Relaxed structures from a DFT study of Cu at the (20-21)[1-210] symmetric tilt grain boundary in hcp Ru

They can include metastable forms and reference structures, such as a clean host or a free molecule. Learned potentials proposed many of the starting structures, and made any amorphous part.

A periodic cell (CuRu131), relaxed in r2SCAN with the first 18 atoms held:
132
Lattice="8.1123 0 0 -4.0562 8.8405 0 0 0 25.0707" pbc="T T T"
Ru 1.352 1.648 0
Ru 4.056 1.648 0
Ru 6.76 1.648 0
Ru -1.352 8.221 0
Ru 1.352 8.221 0
Ru 4.056 8.221 0
Ru -1.352 4.112 1.175
Ru 1.352 4.112 1.175
Ru 4.056 4.112 1.175
Ru -2.704 6.351 1.331
Ru 0 6.351 1.331
Ru 2.704 6.351 1.331
Ru -2.704 6.351 23.74
Ru 0 6.351 23.74
Ru 2.704 6.351 23.74
Ru -1.352 4.112 23.895
Ru 1.352 4.112 23.895
Ru 4.056 4.112 23.895
Ru 1.349 0.003 2.205
Ru 4.053 0.001 2.205
Ru 6.758 0.002 2.206
Ru 0 2.247 2.368
Ru 2.704 2.247 2.367
Ru 5.408 2.247 2.367
Ru -0.001 4.713 3.389
Ru 2.702 4.713 3.39
Ru 5.407 4.713 3.389
Ru -1.353 6.992 3.519
Ru 1.352 6.992 3.519
Ru 4.055 6.991 3.519
Ru -0.003 0.61 4.482
Ru 2.701 0.611 4.482
Ru 5.405 0.611 4.482
Ru 1.353 2.861 4.659
Ru 4.056 2.862 4.659
Ru 6.76 2.862 4.659
Ru -1.356 5.349 5.616
Ru 1.349 5.349 5.616
Ru 4.052 5.348 5.613
Ru -2.705 7.606 5.808
Ru 0.001 7.608 5.803
Ru 2.705 7.607 5.808
Ru 1.349 1.227 6.73
Ru 4.053 1.228 6.728
Ru 6.756 1.228 6.73
Ru 0.002 3.484 6.917
Ru 2.705 3.49 6.921
Ru 5.41 3.49 6.921
Ru -2.698 5.979 7.888
Ru -0.002 5.971 7.879
Ru 2.693 5.98 7.887
Ru -1.351 8.229 8.049
Ru 1.351 8.229 8.049
Ru 4.057 8.227 8.053
Ru -0.003 1.834 9.019
Ru 2.704 1.846 9.014
Ru 5.402 1.846 9.014
Ru -1.351 4.108 9.146
Ru 1.35 4.109 9.146
Ru 4.055 4.116 9.154
Ru -1.359 6.585 10.142
Ru 1.354 6.585 10.143
Ru 4.053 6.587 10.169
Ru 4.056 0.002 10.334
Ru -2.7 8.831 10.332
Ru 2.7 8.831 10.331
Ru 1.351 2.479 11.208
Ru 4.051 2.475 11.215
Ru 6.752 2.479 11.208
Ru -0.001 4.719 11.395
Ru 2.701 4.725 11.355
Ru 5.41 4.726 11.354
Ru -0.001 0.613 12.536
Ru 2.679 0.615 12.536
Ru 5.43 0.617 12.536
Ru -2.73 7.173 12.535
Cu -0.005 7.158 12.535
Ru 2.721 7.175 12.534
Ru -0.002 4.719 13.677
Ru 2.7 4.727 13.717
Ru 5.409 4.726 13.717
Ru 1.352 2.479 13.862
Ru 4.052 2.475 13.855
Ru 6.753 2.479 13.862
Ru 4.056 0.001 14.737
Ru -2.701 8.831 14.739
Ru 2.698 8.831 14.739
Ru -1.359 6.586 14.928
Ru 1.354 6.586 14.928
Ru 4.054 6.587 14.902
Ru -1.352 4.109 15.925
Ru 1.349 4.108 15.925
Ru 4.055 4.115 15.917
Ru -0.002 1.833 16.052
Ru 2.705 1.845 16.056
Ru 5.403 1.846 16.057
Ru -1.352 8.229 17.023
Ru 1.35 8.229 17.023
Ru 4.056 8.227 17.019
Ru -2.698 5.98 17.183
Ru -0.002 5.972 17.191
Ru 2.693 5.98 17.183
Ru 0 3.485 18.154
Ru 2.704 3.491 18.15
Ru 5.409 3.49 18.15
Ru 1.35 1.227 18.34
Ru 4.053 1.228 18.342
Ru 6.757 1.227 18.34
Ru -2.705 7.607 19.263
Ru 0 7.609 19.269
Ru 2.705 7.607 19.264
Ru -1.356 5.35 19.454
Ru 1.35 5.349 19.454
Ru 4.053 5.348 19.457
Ru 1.353 2.861 20.411
Ru 4.056 2.862 20.412
Ru 6.759 2.862 20.411
Ru -0.002 0.611 20.588
Ru 2.703 0.611 20.588
Ru 5.406 0.611 20.588
Ru -1.353 6.993 21.552
Ru 1.351 6.993 21.552
Ru 4.055 6.992 21.552
Ru -0.001 4.713 21.681
Ru 2.703 4.713 21.681
Ru 5.408 4.713 21.681
Ru -0.001 2.247 22.702
Ru 2.703 2.247 22.704
Ru 5.407 2.247 22.704
Ru 1.35 0.003 22.865
Ru 4.054 0.002 22.866
Ru 6.758 0.003 22.866

A periodic cell (CuRu131), relaxed in r2SCAN with the first 18 atoms held:
132
Lattice="8.1123 0 0 -4.0562 8.8405 0 0 0 25.0707" pbc="T T T"
Ru 1.352 1.648 0
Ru 4.056 1.648 0
Ru 6.76 1.648 0
Ru -1.352 8.221 0
Ru 1.352 8.221 0
Ru 4.056 8.221 0
Ru -1.352 4.112 1.175
Ru 1.352 4.112 1.175
Ru 4.056 4.112 1.175
Ru -2.704 6.351 1.331
Ru 0 6.351 1.331
Ru 2.704 6.351 1.331
Ru -2.704 6.351 23.74
Ru 0 6.351 23.74
Ru 2.704 6.351 23.74
Ru -1.352 4.112 23.895
Ru 1.352 4.112 23.895
Ru 4.056 4.112 23.895
Ru 1.349 0.001 2.206
Ru 4.052 0.003 2.208
Ru 6.759 0.003 2.208
Ru 0 2.246 2.366
Ru 2.704 2.247 2.366
Ru 5.408 2.246 2.369
Ru -0.002 4.712 3.388
Ru 2.703 4.712 3.389
Ru 5.407 4.709 3.388
Ru -1.353 6.991 3.52
Ru 1.351 6.992 3.522
Ru 4.056 6.991 3.52
Ru -0.003 0.61 4.483
Ru 2.701 0.61 4.483
Ru 5.405 0.611 4.481
Ru 1.352 2.861 4.661
Ru 4.056 2.859 4.667
Ru 6.759 2.858 4.666
Ru -1.354 5.349 5.618
Ru 1.348 5.349 5.617
Ru 4.05 5.349 5.617
Ru -2.704 7.606 5.805
Ru 0.001 7.613 5.806
Ru 2.704 7.612 5.807
Ru 1.348 1.224 6.738
Ru 4.041 1.232 6.747
Ru 6.767 1.232 6.747
Ru 0.004 3.485 6.917
Ru 2.7 3.485 6.917
Ru 5.408 3.49 6.917
Ru -2.708 5.967 7.878
Ru -0.001 5.974 7.871
Ru 2.698 5.974 7.872
Ru -1.354 8.213 8.059
Ru 1.352 8.217 8.056
Ru 4.057 8.214 8.059
Ru -0.012 1.84 8.998
Ru 2.71 1.84 8.997
Ru 5.404 1.84 9.02
Ru -1.347 4.12 9.147
Ru 4.047 4.12 9.146
Ru 1.35 4.134 9.169
Ru -1.358 6.583 10.171
Ru 1.349 6.588 10.169
Ru 4.055 6.582 10.171
Ru -2.705 8.818 10.345
Ru -0.004 8.835 10.329
Ru 2.705 8.835 10.329
Cu 1.347 2.48 11.226
Ru 4.054 2.483 11.204
Ru 6.75 2.483 11.204
Ru -0.012 4.744 11.344
Ru 2.711 4.744 11.344
Ru 5.406 4.724 11.355
Ru -0.019 0.611 12.53
Ru 2.722 0.611 12.531
Ru 5.407 0.61 12.536
Ru -2.708 7.196 12.531
Ru -0.005 7.188 12.542
Ru 2.701 7.189 12.543
Ru -0.001 4.729 13.715
Ru 2.705 4.727 13.714
Ru 5.409 4.724 13.712
Ru 1.348 2.486 13.855
Ru 4.055 2.479 13.863
Ru 6.756 2.48 13.863
Ru -2.705 8.829 14.73
Ru -0.001 8.83 14.737
Ru 2.706 8.831 14.737
Ru -1.354 6.591 14.905
Ru 1.352 6.592 14.904
Ru 4.056 6.59 14.904
Ru -1.353 4.126 15.92
Ru 1.352 4.128 15.92
Ru 4.056 4.126 15.921
Ru 0.003 1.848 16.042
Ru 2.698 1.847 16.041
Ru 5.407 1.843 16.053
Ru -1.352 8.228 17.014
Ru 1.351 8.225 17.017
Ru 4.055 8.228 17.014
Ru -2.706 5.976 17.195
Ru -0.002 5.974 17.196
Ru 2.703 5.974 17.195
Ru 0.001 3.486 18.149
Ru 2.705 3.486 18.15
Ru 5.409 3.486 18.152
Ru 1.349 1.228 18.335
Ru 4.054 1.228 18.337
Ru 6.758 1.227 18.337
Ru -2.703 7.61 19.265
Ru 0 7.61 19.265
Ru 2.706 7.61 19.265
Ru -1.354 5.351 19.453
Ru 1.349 5.35 19.451
Ru 4.053 5.35 19.453
Ru 1.353 2.862 20.407
Ru 4.057 2.861 20.409
Ru 6.761 2.862 20.409
Ru -0.001 0.612 20.587
Ru 2.703 0.612 20.586
Ru 5.407 0.612 20.586
Ru -1.353 6.993 21.551
Ru 1.351 6.993 21.551
Ru 4.056 6.993 21.551
Ru -0.001 4.713 21.681
Ru 2.704 4.713 21.681
Ru 5.408 4.714 21.68
Ru -0.001 2.247 22.703
Ru 2.704 2.247 22.702
Ru 5.408 2.248 22.701
Ru 1.35 0.003 22.865
Ru 4.054 0.003 22.865
Ru 6.758 0.003 22.865

A periodic cell (CuRu131), relaxed in r2SCAN with the first 18 atoms held:
132
Lattice="8.1123 0 0 -4.0562 8.8405 0 0 0 25.0707" pbc="T T T"
Ru 1.352 1.648 0
Ru 4.056 1.648 0
Ru 6.76 1.648 0
Ru -1.352 8.221 0
Ru 1.352 8.221 0
Ru 4.056 8.221 0
Ru -1.352 4.112 1.175
Ru 1.352 4.112 1.175
Ru 4.056 4.112 1.175
Ru -2.704 6.351 1.331
Ru 0 6.351 1.331
Ru 2.704 6.351 1.331
Ru -2.704 6.351 23.74
Ru 0 6.351 23.74
Ru 2.704 6.351 23.74
Ru -1.352 4.112 23.895
Ru 1.352 4.112 23.895
Ru 4.056 4.112 23.895
Ru 1.349 0.004 2.206
Ru 4.053 0.004 2.206
Ru 6.758 0.004 2.205
Ru 0 2.248 2.369
Ru 2.703 2.248 2.37
Ru 5.408 2.248 2.37
Ru -0.001 4.715 3.39
Ru 2.703 4.715 3.391
Ru 5.407 4.715 3.391
Ru -1.353 6.995 3.521
Ru 1.351 6.995 3.521
Ru 4.056 6.995 3.52
Ru -0.003 0.616 4.486
Ru 2.701 0.615 4.486
Ru 5.405 0.616 4.486
Ru 1.355 2.866 4.664
Ru 4.056 2.865 4.661
Ru 6.758 2.866 4.664
Ru -1.356 5.355 5.619
Ru 1.348 5.355 5.619
Ru 4.052 5.352 5.62
Ru -2.703 7.614 5.808
Ru 0 7.611 5.81
Ru 2.704 7.615 5.808
Ru 1.349 1.234 6.733
Ru 4.053 1.233 6.737
Ru 6.757 1.233 6.734
Ru 0.001 3.494 6.92
Ru 2.699 3.498 6.933
Ru 5.415 3.499 6.933
Ru -2.706 5.985 7.877
Ru -0.002 5.977 7.882
Ru 2.701 5.986 7.876
Ru -1.353 8.232 8.06
Ru 1.353 8.232 8.06
Ru 4.057 8.229 8.055
Ru -0.003 1.859 9.015
Ru 2.703 1.853 9.026
Ru 5.404 1.853 9.026
Ru -1.357 4.128 9.142
Ru 1.356 4.128 9.14
Ru 4.055 4.128 9.155
Ru -1.362 6.619 10.172
Ru 1.357 6.619 10.171
Ru 4.053 6.613 10.167
Ru 1.352 0.006 10.33
Ru 6.76 0.005 10.331
Ru 0 8.837 10.34
Ru 1.335 2.479 11.224
Ru 4.051 2.482 11.215
Ru 6.768 2.478 11.223
Cu -0.002 4.722 11.268
Ru 2.713 4.732 11.357
Ru 5.395 4.731 11.356
Ru -0.001 0.606 12.54
Ru 2.699 0.616 12.538
Ru 5.409 0.616 12.539
Ru -2.71 7.188 12.527
Ru -0.005 7.154 12.528
Ru 2.701 7.189 12.528
Ru 0 4.704 13.684
Ru 2.715 4.715 13.702
Ru 5.396 4.715 13.703
Ru 1.351 2.471 13.868
Ru 4.052 2.475 13.87
Ru 6.755 2.471 13.868
Ru -2.702 8.815 14.742
Ru -0.001 8.823 14.733
Ru 2.7 8.815 14.742
Ru -1.349 6.578 14.888
Ru 1.346 6.579 14.887
Ru 4.054 6.574 14.903
Ru -1.351 4.121 15.895
Ru 1.349 4.12 15.894
Ru 4.055 4.117 15.926
Ru -0.002 1.835 16.05
Ru 2.703 1.842 16.056
Ru 5.405 1.841 16.056
Ru -1.353 8.217 17.011
Ru 1.351 8.217 17.011
Ru 4.056 8.218 17.015
Ru -2.704 5.966 17.19
Ru -0.003 5.966 17.187
Ru 2.7 5.967 17.19
Ru 0 3.48 18.146
Ru 2.703 3.48 18.15
Ru 5.41 3.481 18.15
Ru 1.349 1.222 18.336
Ru 4.053 1.22 18.337
Ru 6.757 1.222 18.336
Ru -2.703 7.604 19.264
Ru 0 7.604 19.264
Ru 2.703 7.604 19.264
Ru -1.354 5.344 19.45
Ru 1.348 5.345 19.449
Ru 4.053 5.346 19.449
Ru 1.351 2.858 20.406
Ru 4.056 2.858 20.407
Ru 6.762 2.858 20.406
Ru -0.001 0.606 20.586
Ru 2.702 0.608 20.587
Ru 5.407 0.608 20.587
Ru -1.353 6.99 21.55
Ru 1.351 6.99 21.549
Ru 4.055 6.989 21.549
Ru -0.001 4.711 21.68
Ru 2.703 4.71 21.68
Ru 5.407 4.71 21.679
Ru -0.001 2.245 22.702
Ru 2.703 2.246 22.701
Ru 5.408 2.246 22.701
Ru 1.35 0.001 22.864
Ru 4.054 0.001 22.864
Ru 6.758 0.001 22.864

A periodic cell (CuRu131), relaxed in r2SCAN with the first 18 atoms held:
132
Lattice="8.1123 0 0 -4.0562 8.8405 0 0 0 25.0707" pbc="T T T"
Ru 1.352 1.648 0
Ru 4.056 1.648 0
Ru 6.76 1.648 0
Ru -1.352 8.221 0
Ru 1.352 8.221 0
Ru 4.056 8.221 0
Ru -1.352 4.112 1.175
Ru 1.352 4.112 1.175
Ru 4.056 4.112 1.175
Ru -2.704 6.351 1.331
Ru 0 6.351 1.331
Ru 2.704 6.351 1.331
Ru -2.704 6.351 23.74
Ru 0 6.351 23.74
Ru 2.704 6.351 23.74
Ru -1.352 4.112 23.895
Ru 1.352 4.112 23.895
Ru 4.056 4.112 23.895
Ru 1.349 0.004 2.206
Ru 4.053 0.005 2.205
Ru 6.757 0.003 2.206
Ru 0 2.249 2.368
Ru 2.704 2.249 2.369
Ru 5.408 2.249 2.368
Ru -0.001 4.717 3.39
Ru 2.702 4.718 3.391
Ru 5.407 4.718 3.39
Ru -1.354 6.997 3.521
Ru 1.353 6.997 3.521
Ru 4.056 6.996 3.521
Ru -0.003 0.613 4.486
Ru 2.701 0.617 4.483
Ru 5.404 0.618 4.482
Ru 1.353 2.868 4.66
Ru 4.056 2.867 4.664
Ru 6.759 2.868 4.66
Ru -1.355 5.358 5.618
Ru 1.347 5.359 5.617
Ru 4.053 5.357 5.624
Ru -2.696 7.625 5.821
Ru 0 7.618 5.806
Ru 2.696 7.624 5.821
Ru 1.348 1.242 6.729
Ru 4.052 1.232 6.735
Ru 6.756 1.242 6.729
Ru 0.001 3.493 6.92
Ru 2.7 3.496 6.918
Ru 5.412 3.495 6.918
Ru -2.706 5.981 7.876
Ru -0.004 5.991 7.88
Ru 2.699 5.981 7.875
Ru -1.354 8.238 8.055
Ru 1.354 8.238 8.055
Ru 4.056 8.228 8.054
Ru -0.004 1.869 9.006
Ru 2.7 1.881 9.018
Ru 5.406 1.881 9.017
Ru 4.054 4.124 9.146
Ru -1.357 4.136 9.152
Ru 1.354 4.136 9.152
Ru -1.349 6.58 10.195
Ru 1.345 6.579 10.195
Ru 4.053 6.58 10.165
Ru -2.74 8.838 10.318
Cu 0 8.823 10.301
Ru 2.738 8.837 10.317
Ru 1.343 2.481 11.201
Ru 4.05 2.477 11.194
Ru 6.758 2.482 11.201
Ru -0.002 4.723 11.373
Ru 2.709 4.724 11.364
Ru 5.399 4.726 11.363
Ru -0.002 0.606 12.532
Ru 2.704 0.594 12.507
Ru 5.405 0.596 12.507
Ru -2.71 7.178 12.53
Ru -0.005 7.158 12.548
Ru 2.701 7.178 12.528
Ru 0 4.702 13.726
Ru 2.701 4.711 13.713
Ru 5.409 4.71 13.712
Ru 1.356 2.465 13.858
Ru 4.053 2.461 13.854
Ru 6.75 2.464 13.859
Ru -2.698 8.821 14.727
Ru -0.001 8.816 14.724
Ru 2.696 8.82 14.726
Ru -1.353 6.574 14.907
Ru 1.348 6.574 14.908
Ru 4.055 6.579 14.899
Ru -1.356 4.106 15.924
Ru 1.353 4.106 15.924
Ru 4.055 4.107 15.917
Ru -0.002 1.828 16.046
Ru 2.703 1.827 16.049
Ru 5.405 1.829 16.049
Ru -1.354 8.213 17.012
Ru 1.351 8.213 17.012
Ru 4.055 8.213 17.009
Ru -2.707 5.963 17.192
Ru -0.002 5.962 17.192
Ru 2.702 5.963 17.192
Ru 0.001 3.475 18.15
Ru 2.706 3.476 18.152
Ru 5.407 3.476 18.151
Ru 1.349 1.217 18.335
Ru 4.053 1.217 18.337
Ru 6.757 1.217 18.335
Ru -2.703 7.601 19.263
Ru 0 7.601 19.264
Ru 2.703 7.601 19.263
Ru -1.355 5.341 19.451
Ru 1.349 5.341 19.452
Ru 4.053 5.342 19.453
Ru 1.352 2.855 20.408
Ru 4.056 2.854 20.409
Ru 6.76 2.855 20.408
Ru -0.002 0.604 20.585
Ru 2.703 0.605 20.586
Ru 5.407 0.605 20.586
Ru 1.351 6.989 21.549
Ru -1.354 6.988 21.55
Ru 4.055 6.988 21.551
Ru -0.001 4.708 21.68
Ru 2.704 4.709 21.681
Ru 5.407 4.708 21.681
Ru -0.001 2.245 22.702
Ru 2.703 2.244 22.703
Ru 5.407 2.244 22.703
Ru 1.35 0 22.864
Ru 4.054 -0.001 22.864
Ru 6.758 0 22.864

A periodic cell (CuRu131), relaxed in r2SCAN with the first 18 atoms held:
132
Lattice="8.1123 0 0 -4.0562 8.8405 0 0 0 25.0707" pbc="T T T"
Ru 1.352 1.648 0
Ru 4.056 1.648 0
Ru 6.76 1.648 0
Ru -1.352 8.221 0
Ru 1.352 8.221 0
Ru 4.056 8.221 0
Ru -1.352 4.112 1.175
Ru 1.352 4.112 1.175
Ru 4.056 4.112 1.175
Ru -2.704 6.351 1.331
Ru 0 6.351 1.331
Ru 2.704 6.351 1.331
Ru -2.704 6.351 23.74
Ru 0 6.351 23.74
Ru 2.704 6.351 23.74
Ru -1.352 4.112 23.895
Ru 1.352 4.112 23.895
Ru 4.056 4.112 23.895
Ru 1.349 0.002 2.206
Ru 4.053 0.001 2.208
Ru 6.757 0.002 2.207
Ru -0.003 2.246 2.368
Ru 2.706 2.246 2.368
Ru 5.407 2.243 2.364
Ru -0.001 4.712 3.388
Ru 2.702 4.712 3.388
Ru 5.407 4.707 3.391
Ru -1.352 6.99 3.52
Ru 1.351 6.987 3.523
Ru 4.054 6.99 3.52
Ru -0.003 0.608 4.484
Ru 2.701 0.608 4.483
Ru 5.405 0.606 4.485
Ru 1.352 2.861 4.663
Ru 4.048 2.868 4.678
Ru 6.768 2.869 4.678
Ru 1.348 5.342 5.625
Ru -1.355 5.35 5.619
Ru 4.052 5.35 5.618
Ru -2.704 7.6 5.808
Ru -0.001 7.605 5.806
Ru 2.705 7.605 5.806
Ru 1.348 1.23 6.73
Ru 4.051 1.22 6.73
Ru 6.758 1.219 6.73
Ru -0.004 3.482 6.914
Ru 2.71 3.482 6.913
Ru 5.409 3.474 6.921
Ru -2.707 5.982 7.869
Ru 0 5.987 7.881
Ru 2.697 5.987 7.882
Ru -1.352 8.22 8.055
Ru 1.351 8.214 8.059
Ru 4.056 8.219 8.055
Ru -0.007 1.811 9.028
Ru 2.704 1.811 9.027
Ru 5.405 1.839 9.01
Ru -1.379 4.122 9.144
Cu 1.351 4.108 9.099
Ru 4.081 4.122 9.144
Ru -1.35 6.577 10.175
Ru 1.348 6.61 10.153
Ru 4.049 6.577 10.175
Ru -2.706 8.83 10.332
Ru -0.003 8.832 10.331
Ru 2.704 8.833 10.33
Ru 1.347 2.494 11.178
Ru 4.055 2.478 11.198
Ru 6.75 2.478 11.197
Ru 0.036 4.693 11.337
Ru 2.665 4.694 11.335
Ru 5.405 4.72 11.369
Ru 0.004 0.625 12.534
Ru 2.696 0.625 12.534
Ru 5.407 0.618 12.536
Ru -2.709 7.194 12.534
Ru -0.008 7.2 12.524
Ru 2.702 7.199 12.524
Ru -0.011 4.748 13.69
Ru 2.714 4.748 13.689
Ru 5.408 4.74 13.712
Ru 1.349 2.499 13.852
Ru 4.051 2.497 13.856
Ru 6.759 2.497 13.856
Ru 1.351 0.004 14.737
Ru 4.056 0.006 14.737
Ru 6.759 0.006 14.737
Ru -1.354 6.604 14.903
Ru 1.351 6.601 14.893
Ru 4.055 6.604 14.903
Ru -1.35 4.133 15.917
Ru 1.351 4.134 15.898
Ru 4.052 4.132 15.917
Ru 5.407 1.856 16.047
Ru -0.001 1.855 16.051
Ru 2.702 1.855 16.051
Ru -1.352 8.234 17.017
Ru 1.351 8.234 17.012
Ru 4.055 8.235 17.017
Ru -2.706 5.983 17.191
Ru 0 5.983 17.19
Ru 2.7 5.983 17.189
Ru 0.001 3.495 18.147
Ru 2.705 3.495 18.148
Ru 5.41 3.495 18.146
Ru 1.349 1.236 18.336
Ru 4.053 1.235 18.335
Ru 6.758 1.235 18.335
Ru -2.703 7.616 19.263
Ru 0.001 7.617 19.263
Ru 2.705 7.616 19.263
Ru -1.354 5.357 19.45
Ru 1.349 5.356 19.45
Ru 4.053 5.357 19.45
Ru 1.352 2.867 20.406
Ru 4.056 2.868 20.406
Ru 6.761 2.868 20.405
Ru -0.002 0.616 20.586
Ru 2.703 0.616 20.586
Ru 5.407 0.617 20.586
Ru -1.353 6.996 21.55
Ru 1.351 6.997 21.55
Ru 4.055 6.996 21.55
Ru -0.001 4.717 21.68
Ru 2.703 4.716 21.68
Ru 5.407 4.716 21.68
Ru -0.001 2.249 22.701
Ru 2.703 2.249 22.7
Ru 5.408 2.249 22.7
Ru 1.35 0.005 22.865
Ru 4.054 0.005 22.865
Ru 6.758 0.005 22.865

A periodic cell (CuRu131), relaxed in r2SCAN with the first 18 atoms held:
132
Lattice="8.1123 0 0 -4.0562 8.8405 0 0 0 25.0707" pbc="T T T"
Ru 1.352 1.648 0
Ru 4.056 1.648 0
Ru 6.76 1.648 0
Ru -1.352 8.221 0
Ru 1.352 8.221 0
Ru 4.056 8.221 0
Ru -1.352 4.112 1.175
Ru 1.352 4.112 1.175
Ru 4.056 4.112 1.175
Ru -2.704 6.351 1.331
Ru 0 6.351 1.331
Ru 2.704 6.351 1.331
Ru -2.704 6.351 23.74
Ru 0 6.351 23.74
Ru 2.704 6.351 23.74
Ru -1.352 4.112 23.895
Ru 1.352 4.112 23.895
Ru 4.056 4.112 23.895
Ru 1.349 0.003 2.204
Ru 4.053 0.004 2.205
Ru 6.758 0.004 2.205
Ru 0 2.248 2.368
Ru 2.705 2.248 2.367
Ru 5.408 2.248 2.368
Ru -0.001 4.714 3.389
Ru 2.703 4.714 3.389
Ru 5.407 4.713 3.388
Ru -1.353 6.992 3.523
Ru 1.352 6.993 3.516
Ru 4.056 6.991 3.523
Ru -0.004 0.613 4.481
Ru 2.702 0.613 4.481
Ru 5.405 0.612 4.481
Ru 1.352 2.863 4.66
Ru 4.056 2.867 4.663
Ru 6.76 2.866 4.663
Ru -1.347 5.36 5.629
Ru 1.349 5.352 5.618
Ru 4.044 5.359 5.629
Ru -2.704 7.616 5.803
Ru 0.002 7.611 5.803
Ru 2.703 7.611 5.803
Ru 1.349 1.225 6.734
Ru 4.054 1.233 6.727
Ru 6.756 1.234 6.728
Ru 0.002 3.482 6.918
Ru 2.704 3.482 6.919
Ru 5.409 3.492 6.918
Ru -2.708 5.976 7.878
Ru -0.004 5.976 7.874
Ru 2.702 5.976 7.873
Ru -1.349 8.23 8.052
Ru 1.353 8.249 8.05
Ru 4.053 8.23 8.052
Ru 0 1.845 9.016
Ru 2.697 1.846 9.014
Ru 5.405 1.847 9.017
Ru -1.357 4.129 9.145
Ru 4.058 4.129 9.145
Ru 1.35 4.109 9.162
Ru -1.379 6.599 10.161
Cu 1.349 6.622 10.162
Ru 4.076 6.6 10.161
Ru 1.352 0.008 10.332
Ru 4.056 0.027 10.311
Ru 6.756 0.025 10.311
Ru 1.347 2.494 11.205
Ru 4.045 2.499 11.213
Ru 6.761 2.499 11.213
Ru -0.002 4.738 11.335
Ru 2.702 4.738 11.336
Ru 5.406 4.723 11.367
Ru -0.01 0.608 12.533
Ru 2.71 0.608 12.533
Ru 5.406 0.608 12.53
Ru -2.709 7.188 12.526
Ru 0.002 7.176 12.566
Ru 2.692 7.176 12.565
Ru -0.003 4.708 13.696
Ru 2.705 4.709 13.696
Ru 5.407 4.715 13.709
Ru 1.349 2.477 13.861
Ru 4.053 2.476 13.865
Ru 6.756 2.476 13.865
Ru -2.706 8.828 14.737
Ru 0.001 8.829 14.745
Ru 2.702 8.828 14.745
Ru -1.349 6.583 14.894
Ru 1.35 6.572 14.893
Ru 4.049 6.582 14.893
Ru -1.354 4.121 15.923
Ru 1.35 4.117 15.921
Ru 4.055 4.121 15.923
Ru -0.001 1.839 16.054
Ru 2.702 1.839 16.054
Ru 5.406 1.833 16.052
Ru -1.354 8.217 17.014
Ru 1.35 8.215 17.015
Ru 4.056 8.218 17.013
Ru -2.707 5.968 17.196
Ru -0.004 5.968 17.196
Ru 2.702 5.968 17.196
Ru 5.408 3.479 18.149
Ru 0.001 3.48 18.15
Ru 2.704 3.481 18.15
Ru 1.349 1.221 18.337
Ru 4.052 1.222 18.338
Ru 6.758 1.221 18.338
Ru -2.704 7.606 19.267
Ru 0 7.605 19.266
Ru 2.704 7.605 19.266
Ru -1.355 5.346 19.451
Ru 1.349 5.346 19.452
Ru 4.052 5.347 19.451
Ru 1.352 2.858 20.408
Ru 4.056 2.858 20.409
Ru 6.76 2.858 20.409
Ru -0.001 0.609 20.587
Ru 2.703 0.609 20.587
Ru 5.407 0.608 20.587
Ru -1.353 6.99 21.551
Ru 1.351 6.99 21.551
Ru 4.055 6.99 21.551
Ru -0.001 4.71 21.681
Ru 2.704 4.71 21.68
Ru 5.407 4.71 21.681
Ru -0.001 2.246 22.703
Ru 2.703 2.245 22.703
Ru 5.407 2.246 22.702
Ru 1.35 0.001 22.865
Ru 4.054 0.001 22.865
Ru 6.758 0.001 22.865
